Relaxed point defects in Mg2RuH6 (Fm-3m)

Each is one defect in a periodic cell, named by the atoms that it adds and removes. Nearby atoms may have rearranged, and its site needn't be the most stable one. Unless it was free, the lattice is the bulk crystal's, which may come from another functional.

One Ru vacancy (H78Mg26Ru12), relaxed in r2SCAN:
116
Lattice="9.91 -3.3033 0 0 -9.91 -3.3033 -3.3033 0 -9.91" pbc="T T T"
H 3.277 -11.624 -13.025
Mg -1.939 -8.408 -11.696
H 6.225 -12.754 -11.591
H 0.146 -10.06 -11.643
Mg 1.563 -8.283 -11.56
H 6.746 -10.086 -11.511
H 3.197 -9.774 -11.521
Mg 4.922 -8.266 -11.51
H -0.063 -6.447 -11.547
Mg 4.864 -11.487 -11.332
H -1.718 -10.021 -10.241
H -0.215 -8.268 -10.177
H 6.51 -8.218 -10.085
H 3.192 -11.506 -9.955
H 4.942 -9.96 -9.957
Ru -0.067 -9.913 -9.994
H 1.655 -6.847 -10.009
H 3.072 -4.97 -10.031
H -1.591 -3.516 -10.043
H -0.008 -1.688 -9.985
Ru 3.297 -6.615 -9.896
Ru 0.068 -3.358 -9.885
Ru 6.602 -9.872 -9.849
H 0.177 -5.016 -9.762
H 1.588 -9.773 -9.741
H 3.496 -8.265 -9.748
H -1.644 -6.477 -9.735
H 4.953 -6.318 -9.734
H 1.714 -3.237 -9.715
H 6.68 -11.518 -9.615
H -2.624 -1.261 -9.621
Mg 5.366 -4.551 -8.592
H -0.279 -9.747 -8.34
Mg 1.676 -8.227 -8.254
H 6.773 -6.811 -8.252
Mg 4.98 -11.508 -8.164
H 3.613 -9.938 -8.163
H 6.445 -9.665 -8.202
Mg -1.654 -8.227 -8.241
Mg 4.967 -8.132 -8.231
H 0.093 -6.853 -8.225
H 3.172 -6.51 -8.237
Mg -1.612 -5 -8.228
Mg 1.758 -4.949 -8.227
H 3.58 -3.435 -8.194
H -0.073 -3.301 -8.226
Mg -1.523 -1.846 -8.187
Mg 1.667 -1.67 -8.233
H 1.649 -9.857 -6.941
H 6.539 -4.936 -6.858
H 0.026 -4.973 -6.808
H 1.629 -3.362 -6.779
H 6.675 -11.537 -6.735
H 8.26 -9.922 -6.67
H 4.974 -6.636 -6.719
H 3.32 -8.233 -6.623
Ru 0.013 -6.617 -6.57
Ru 6.633 -6.597 -6.599
Ru 3.264 -9.899 -6.541
H 1.682 -6.575 -6.49
Ru 3.275 -3.266 -6.54
H -1.609 -3.236 -6.452
H 0.06 -1.665 -6.488
H 6.669 -8.248 -6.362
H 3.343 -4.927 -6.437
H -0.01 -8.278 -6.31
H 4.92 -3.177 -6.281
H 4.904 -9.922 -6.197
H 0.297 -10.235 -5.466
Mg 1.743 -8.067 -4.957
H 3.449 -6.705 -4.956
H 6.49 -6.391 -4.95
Mg 4.977 -4.915 -5.018
Mg 8.264 -4.928 -4.956
H 6.799 -3.436 -4.954
Mg 4.982 -11.57 -4.904
H 6.824 -10.133 -4.912
H 2.821 -9.856 -4.903
Mg 8.296 -8.267 -4.931
Mg 5.002 -8.221 -4.93
H -0.061 -6.37 -4.92
Mg 1.691 -4.902 -4.937
H 0.091 -3.586 -4.886
H 3.046 -3.171 -4.9
Mg 1.654 -1.612 -4.943
Mg 8.311 -11.669 -4.822
H 0.227 -10.111 -4.718
H 0.509 -8.559 -3.615
H 0.08 -1.641 -3.619
H 4.951 -3.22 -3.494
H 5.011 -9.832 -3.442
H 6.797 -8.306 -3.431
H 8.235 -6.483 -3.42
H 1.689 -6.338 -3.395
H 3.539 -4.928 -3.425
Ru 6.677 -9.969 -3.266
Ru 3.34 -6.574 -3.295
Ru -0.017 -3.261 -3.256
Ru 6.599 -3.289 -3.3
H 4.992 -6.797 -3.185
H 6.477 -4.951 -3.174
H 3.226 -1.659 -3.178
H 8.339 -10.129 -3.123
H 3.102 -8.23 -3.145
H 1.646 -3.388 -3.098
H 8.265 -3.353 -3.092
H -0.13 -4.899 -2.942
Mg 4.914 -4.99 -1.653
Mg 8.039 -5.004 -1.7
H 6.396 -3.164 -1.654
H 6.733 -6.747 -1.649
Mg 1.634 -5.037 -1.62
H 3.52 -3.422 -1.636
H -0.137 -2.862 -1.619
Mg 1.721 -1.818 -1.54
H 8.438 -3.571 -0.43
